Relaxed structures: C2/m Ni3Sn4(100) on Pnma ZrPtGe(100)

3 cells of Ni3Sn4(100) on 2 of ZrPtGe(100), with [010] along [010]; the film is strained by −1.5% and −1.6% in the plane and +1.5% along its normal. The learned potential PET-MAD placed the film on the substrate, for up to three pairs of terminations. DFT then relaxed up to 6 Å on each side of the interface, with the rest of the substrate held and the rest of the film rigid, and the same atoms of each slab alone.

The interface (16 Ge, 18 Ni, 16 Pt, 24 Sn and 16 Zr atoms), relaxed in r2SCAN+rVV10:
90
Lattice="3.9774 0 0 0 15.3697 0 0 0 38.4" pbc="T T F"
Ge 2.986 2.734 7.145
Ge 2.986 10.419 7.145
Pt 0.993 4.283 7.269
Pt 0.993 11.968 7.269
Ge 0.994 6.88 7.446
Ge 0.994 14.565 7.446
Pt 2.982 0.495 8.353
Pt 2.982 8.18 8.353
Zr 2.986 5.322 8.912
Zr 2.986 13.007 8.912
Zr 0.994 2.364 9.254
Zr 0.994 10.048 9.254
Pt 0.997 7.16 10.157
Pt 0.997 14.845 10.157
Ge 2.984 0.924 10.826
Ge 2.984 8.609 10.826
Ge 0.994 4.738 10.878
Ge 0.994 12.423 10.878
Pt 2.984 3.332 11.524
Pt 2.984 11.017 11.524
Zr 2.983 6.282 12.316
Zr 2.983 13.967 12.316
Zr 0.994 1.403 12.679
Zr 0.994 9.088 12.679
Pt 0.994 4.336 13.461
Pt 0.994 12.021 13.461
Ge 2.983 2.935 14.129
Ge 2.983 10.55 14.104
Ge 0.995 6.749 14.228
Ge 0.995 14.447 14.165
Pt 2.983 0.515 14.825
Pt 2.983 8.128 14.921
Zr 2.983 12.897 15.578
Zr 2.983 5.245 15.713
Zr 0.995 2.441 16.012
Zr 0.995 10.083 15.98
Pt 0.995 14.857 16.686
Pt 0.995 7.186 16.93
Ge 2.984 0.943 17.433
Ge 2.983 8.583 17.548
Ge 0.995 12.438 17.517
Ge 0.995 4.754 17.624
Pt 2.984 11.064 18.058
Pt 2.984 3.336 18.256
Zr 2.984 13.958 18.808
Zr 2.984 6.184 19.093
Zr 0.995 1.385 19.31
Zr 0.995 9.523 19.363
Ni 0.995 4.342 19.98
Ni 0.995 14.413 20.455
Ni 2.984 10.722 20.648
Sn 2.984 3.034 21.061
Sn 2.984 8.164 21.282
Sn 2.984 13.125 21.501
Sn 0.995 5.838 22.001
Sn 0.995 0.686 22.333
Sn 0.995 10.825 22.294
Ni 0.995 3.269 22.748
Ni 0.995 8.303 23.003
Ni 0.995 13.495 23.108
Ni 2.984 6.849 23.627
Ni 2.984 1.843 23.69
Ni 2.984 11.94 23.76
Sn 2.984 4.371 24.132
Sn 2.984 9.41 24.282
Sn 2.984 14.647 24.252
Sn 0.995 2.112 25.364
Sn 0.995 7.165 25.394
Sn 0.995 12.313 25.438
Ni 2.984 0.681 26.265
Ni 2.984 5.804 26.265
Ni 2.984 10.928 26.265
Sn 0.996 4.447 27.155
Sn 0.996 9.57 27.155
Sn 0.996 14.693 27.155
Sn 2.985 2.132 28.32
Sn 2.985 7.256 28.32
Sn 2.985 12.379 28.32
Ni 2.985 4.731 28.794
Ni 2.985 9.854 28.794
Ni 2.985 14.977 28.794
Ni 0.995 3.235 29.534
Ni 0.995 8.358 29.534
Ni 0.995 13.482 29.534
Sn 0.995 0.73 30.327
Sn 0.995 5.853 30.327
Sn 0.995 10.977 30.327
Sn 2.983 3.654 31.281
Sn 2.983 8.777 31.281
Sn 2.983 13.9 31.281

The strained slab of C2/m Ni3Sn4(100) alone (18 Ni and 24 Sn atoms), relaxed in r2SCAN+rVV10:
42
Lattice="3.9774 0 0 0 15.3697 0 0 0 24" pbc="T T F"
Ni 0.995 14.371 6.647
Ni 0.996 4.019 6.676
Ni 2.986 10.523 6.849
Sn 2.984 13.008 7.194
Sn 2.985 2.719 7.289
Sn 2.986 8.04 7.366
Sn 0.998 5.825 8.303
Sn 0.997 10.768 8.321
Sn 0.997 0.635 8.436
Ni 0.997 3.216 9.101
Ni 0.997 13.409 9.05
Ni 0.998 8.294 9.18
Ni 2.986 11.943 9.732
Ni 2.986 1.715 9.777
Ni 2.987 6.839 9.8
Sn 2.986 4.33 10.279
Sn 2.986 9.411 10.346
Sn 2.986 14.533 10.31
Sn 0.998 12.266 11.447
Sn 0.998 2.051 11.489
Sn 0.998 7.128 11.524
Ni 2.987 0.639 12.347
Ni 2.987 5.762 12.347
Ni 2.987 10.885 12.347
Sn 1 4.405 13.237
Sn 1 9.528 13.237
Sn 1 14.651 13.237
Sn 2.989 2.09 14.403
Sn 2.989 7.213 14.403
Sn 2.989 12.337 14.403
Ni 2.988 4.689 14.876
Ni 2.988 9.812 14.876
Ni 2.988 14.935 14.876
Ni 0.999 3.193 15.616
Ni 0.999 8.316 15.616
Ni 0.999 13.439 15.616
Sn 0.999 0.688 16.409
Sn 0.999 5.811 16.409
Sn 0.999 10.934 16.409
Sn 2.987 3.612 17.363
Sn 2.987 8.735 17.363
Sn 2.987 13.858 17.363

The interface (16 Ge, 18 Ni, 16 Pt, 24 Sn and 16 Zr atoms), relaxed in r2SCAN+rVV10:
90
Lattice="3.9774 0 0 0 15.3697 0 0 0 38.4" pbc="T T F"
Ge 2.986 2.734 7.129
Ge 2.986 10.419 7.129
Pt 0.993 4.283 7.253
Pt 0.993 11.968 7.253
Ge 0.994 6.88 7.429
Ge 0.994 14.565 7.429
Pt 2.982 0.495 8.337
Pt 2.982 8.18 8.337
Zr 2.986 5.322 8.896
Zr 2.986 13.007 8.896
Zr 0.994 2.364 9.238
Zr 0.994 10.048 9.238
Pt 0.997 7.16 10.141
Pt 0.997 14.845 10.141
Ge 2.984 0.924 10.81
Ge 2.984 8.609 10.81
Ge 0.994 4.738 10.862
Ge 0.994 12.423 10.862
Pt 2.984 3.332 11.508
Pt 2.984 11.017 11.508
Zr 2.983 6.282 12.3
Zr 2.983 13.967 12.3
Zr 0.994 1.403 12.663
Zr 0.994 9.088 12.663
Pt 0.994 4.336 13.445
Pt 0.994 12.021 13.445
Ge 2.983 2.922 14.119
Ge 2.983 10.571 14.077
Ge 0.995 6.741 14.203
Ge 0.995 14.459 14.159
Pt 2.984 0.515 14.862
Pt 2.984 8.141 14.851
Zr 2.984 12.933 15.555
Zr 2.984 5.243 15.672
Zr 0.995 10.089 15.945
Zr 0.995 2.447 16.023
Pt 0.995 14.9 16.725
Pt 0.995 7.183 16.861
Ge 2.984 8.598 17.448
Ge 2.984 0.916 17.52
Ge 0.995 12.48 17.515
Ge 0.995 4.795 17.57
Pt 2.984 11.038 17.889
Pt 2.984 3.401 18.255
Zr 2.985 13.839 18.858
Zr 2.985 6.423 19.165
Zr 0.995 1.606 19.301
Zr 0.996 9.023 19.394
Sn 0.997 4.476 20.413
Sn 2.985 10.989 20.507
Sn 0.996 14.569 20.869
Ni 2.986 3.093 21.092
Ni 2.986 8.492 21.206
Ni 2.985 13.261 21.633
Sn 0.998 7.17 21.966
Sn 0.998 1.794 22.256
Sn 0.997 11.96 22.502
Sn 2.986 4.628 23.228
Sn 2.986 9.669 23.482
Sn 2.986 14.865 23.543
Ni 2.986 7.143 23.759
Ni 2.987 2.095 23.895
Ni 2.986 12.298 24.142
Ni 0.998 5.738 24.67
Ni 0.998 0.659 24.788
Ni 0.998 10.764 24.818
Sn 0.998 3.222 25.245
Sn 0.998 8.218 25.303
Sn 0.998 13.413 25.386
Sn 2.986 0.905 26.498
Sn 2.986 6.028 26.498
Sn 2.986 11.152 26.498
Ni 0.999 4.648 27.329
Ni 0.999 9.772 27.329
Ni 0.999 14.895 27.329
Sn 2.989 3.277 28.198
Sn 2.989 8.401 28.198
Sn 2.989 13.524 28.198
Sn 1 0.897 29.494
Sn 1 6.02 29.494
Sn 1 11.143 29.494
Ni 0.998 3.486 29.823
Ni 0.998 8.61 29.823
Ni 0.998 13.733 29.823
Ni 2.99 2.024 30.536
Ni 2.99 7.147 30.536
Ni 2.99 12.27 30.536
Sn 2.988 4.526 31.317
Sn 2.988 9.649 31.317
Sn 2.988 14.772 31.317

The strained slab of C2/m Ni3Sn4(100) alone (18 Ni and 24 Sn atoms), relaxed in r2SCAN+rVV10:
42
Lattice="3.9774 0 0 0 15.3697 0 0 0 24" pbc="T T F"
Sn 1 4.363 6.543
Sn 1 9.486 6.543
Sn 1 14.61 6.543
Ni 2.989 3.143 7.553
Ni 2.989 8.266 7.553
Ni 2.989 13.389 7.553
Sn 1.001 1.645 8.274
Sn 1.001 6.768 8.274
Sn 1.001 11.891 8.274
Sn 2.99 4.616 9.496
Sn 2.99 9.739 9.496
Sn 2.99 14.862 9.496
Ni 2.99 2.033 9.991
Ni 2.99 7.156 9.991
Ni 2.99 12.279 9.991
Ni 1.001 0.596 10.882
Ni 1.001 5.719 10.882
Ni 1.001 10.842 10.882
Sn 1.001 3.142 11.34
Sn 1.001 8.265 11.34
Sn 1.001 13.388 11.34
Sn 2.99 0.9 12.555
Sn 2.99 6.023 12.555
Sn 2.99 11.146 12.555
Ni 1.002 4.643 13.386
Ni 1.002 9.766 13.386
Ni 1.002 14.889 13.386
Sn 2.992 3.272 14.255
Sn 2.992 8.395 14.255
Sn 2.992 13.518 14.255
Sn 1.004 0.891 15.551
Sn 1.004 6.014 15.551
Sn 1.004 11.137 15.551
Ni 1.002 3.481 15.879
Ni 1.002 8.604 15.879
Ni 1.002 13.727 15.879
Ni 2.993 2.018 16.593
Ni 2.993 7.141 16.593
Ni 2.993 12.264 16.593
Sn 2.992 4.52 17.374
Sn 2.992 9.643 17.374
Sn 2.992 14.766 17.374

The interface (16 Ge, 18 Ni, 16 Pt, 24 Sn and 16 Zr atoms), relaxed in r2SCAN+rVV10:
90
Lattice="3.9774 0 0 0 15.3697 0 0 0 38.4" pbc="T T F"
Ge 2.986 2.734 6.965
Ge 2.986 10.419 6.965
Pt 0.993 4.283 7.089
Pt 0.993 11.968 7.089
Ge 0.994 6.88 7.266
Ge 0.994 14.565 7.266
Pt 2.982 0.495 8.173
Pt 2.982 8.18 8.173
Zr 2.986 5.322 8.732
Zr 2.986 13.007 8.732
Zr 0.994 2.364 9.074
Zr 0.994 10.048 9.074
Pt 0.997 7.16 9.977
Pt 0.997 14.845 9.977
Ge 2.984 0.924 10.646
Ge 2.984 8.609 10.646
Ge 0.994 4.738 10.698
Ge 0.994 12.423 10.698
Pt 2.984 3.332 11.345
Pt 2.984 11.017 11.345
Zr 2.983 6.282 12.136
Zr 2.983 13.967 12.136
Zr 0.994 1.403 12.499
Zr 0.994 9.088 12.499
Pt 0.994 4.336 13.281
Pt 0.994 12.021 13.281
Ge 2.983 2.92 13.915
Ge 2.983 10.542 13.95
Ge 0.994 6.768 14.032
Ge 0.994 14.44 13.994
Pt 2.983 0.49 14.632
Pt 2.983 8.121 14.784
Zr 2.983 12.903 15.404
Zr 2.983 5.247 15.473
Zr 0.994 2.448 15.786
Zr 0.994 10.065 15.854
Pt 0.994 14.859 16.563
Pt 0.994 7.239 16.762
Ge 2.983 0.979 17.183
Ge 0.994 4.759 17.406
Ge 0.994 12.456 17.356
Ge 2.983 8.594 17.502
Pt 2.983 3.337 17.901
Pt 2.983 11.055 17.889
Zr 2.982 14.125 18.631
Zr 2.983 6.018 18.804
Zr 0.994 1.289 19.18
Zr 0.993 9.559 19.53
Sn 2.982 12.015 20.413
Sn 2.982 3.116 20.589
Ni 2.982 0.52 20.954
Sn 2.981 7.773 21.005
Sn 0.993 14.297 21.135
Ni 2.982 5.372 21.627
Ni 2.981 10.092 21.744
Ni 0.993 1.757 21.871
Ni 0.993 11.795 22.087
Ni 0.993 6.735 22.381
Sn 0.993 4.153 22.677
Sn 0.993 9.25 22.909
Sn 2.982 1.129 23.519
Sn 2.981 11.738 23.733
Sn 2.981 6.368 24.04
Ni 0.993 2.489 24.608
Ni 0.993 12.859 24.766
Ni 0.993 7.76 24.856
Sn 2.981 14.318 25.537
Sn 2.981 3.845 25.554
Sn 2.981 9.211 25.602
Sn 0.993 1.097 26.751
Sn 0.993 6.22 26.751
Sn 0.993 11.343 26.751
Ni 0.992 3.659 27.278
Ni 0.992 8.782 27.278
Ni 0.992 13.906 27.278
Ni 2.982 5.118 28.072
Ni 2.982 10.241 28.072
Ni 2.982 15.365 28.072
Sn 2.981 2.559 28.63
Sn 2.981 7.682 28.63
Sn 2.981 12.806 28.63
Sn 0.994 4.723 29.844
Sn 0.994 9.846 29.844
Sn 0.994 14.969 29.844
Ni 2.981 1.053 30.536
Ni 2.981 6.176 30.536
Ni 2.981 11.299 30.536
Sn 0.992 2.261 31.501
Sn 0.992 7.385 31.501
Sn 0.992 12.508 31.501

The strained slab of C2/m Ni3Sn4(100) alone (18 Ni and 24 Sn atoms), relaxed in r2SCAN+rVV10:
42
Lattice="3.9774 0 0 0 15.3697 0 0 0 24" pbc="T T F"
Sn 2.978 2.518 6.662
Sn 2.978 7.641 6.662
Sn 2.978 12.764 6.662
Ni 2.978 0.017 7.347
Ni 2.978 5.14 7.347
Ni 2.978 10.263 7.347
Ni 0.989 1.482 8.092
Ni 0.989 6.605 8.092
Ni 0.989 11.728 8.092
Sn 0.989 4.027 8.43
Sn 0.989 9.15 8.43
Sn 0.989 14.273 8.43
Sn 2.978 1.211 9.727
Sn 2.978 6.334 9.727
Sn 2.978 11.457 9.727
Ni 0.989 2.599 10.589
Ni 0.989 7.723 10.589
Ni 0.989 12.846 10.589
Sn 2.977 3.991 11.445
Sn 2.977 9.114 11.445
Sn 2.977 14.237 11.445
Sn 0.989 1.115 12.623
Sn 0.989 6.239 12.623
Sn 0.989 11.362 12.623
Ni 0.988 3.678 13.15
Ni 0.988 8.801 13.15
Ni 0.988 13.924 13.15
Ni 2.978 0.014 13.944
Ni 2.978 5.137 13.944
Ni 2.978 10.26 13.944
Sn 2.977 2.578 14.502
Sn 2.977 7.701 14.502
Sn 2.977 12.824 14.502
Sn 0.99 4.741 15.715
Sn 0.99 9.864 15.715
Sn 0.99 14.988 15.715
Ni 2.976 1.071 16.407
Ni 2.976 6.195 16.407
Ni 2.976 11.318 16.407
Sn 0.988 2.28 17.373
Sn 0.988 7.403 17.373
Sn 0.988 12.527 17.373
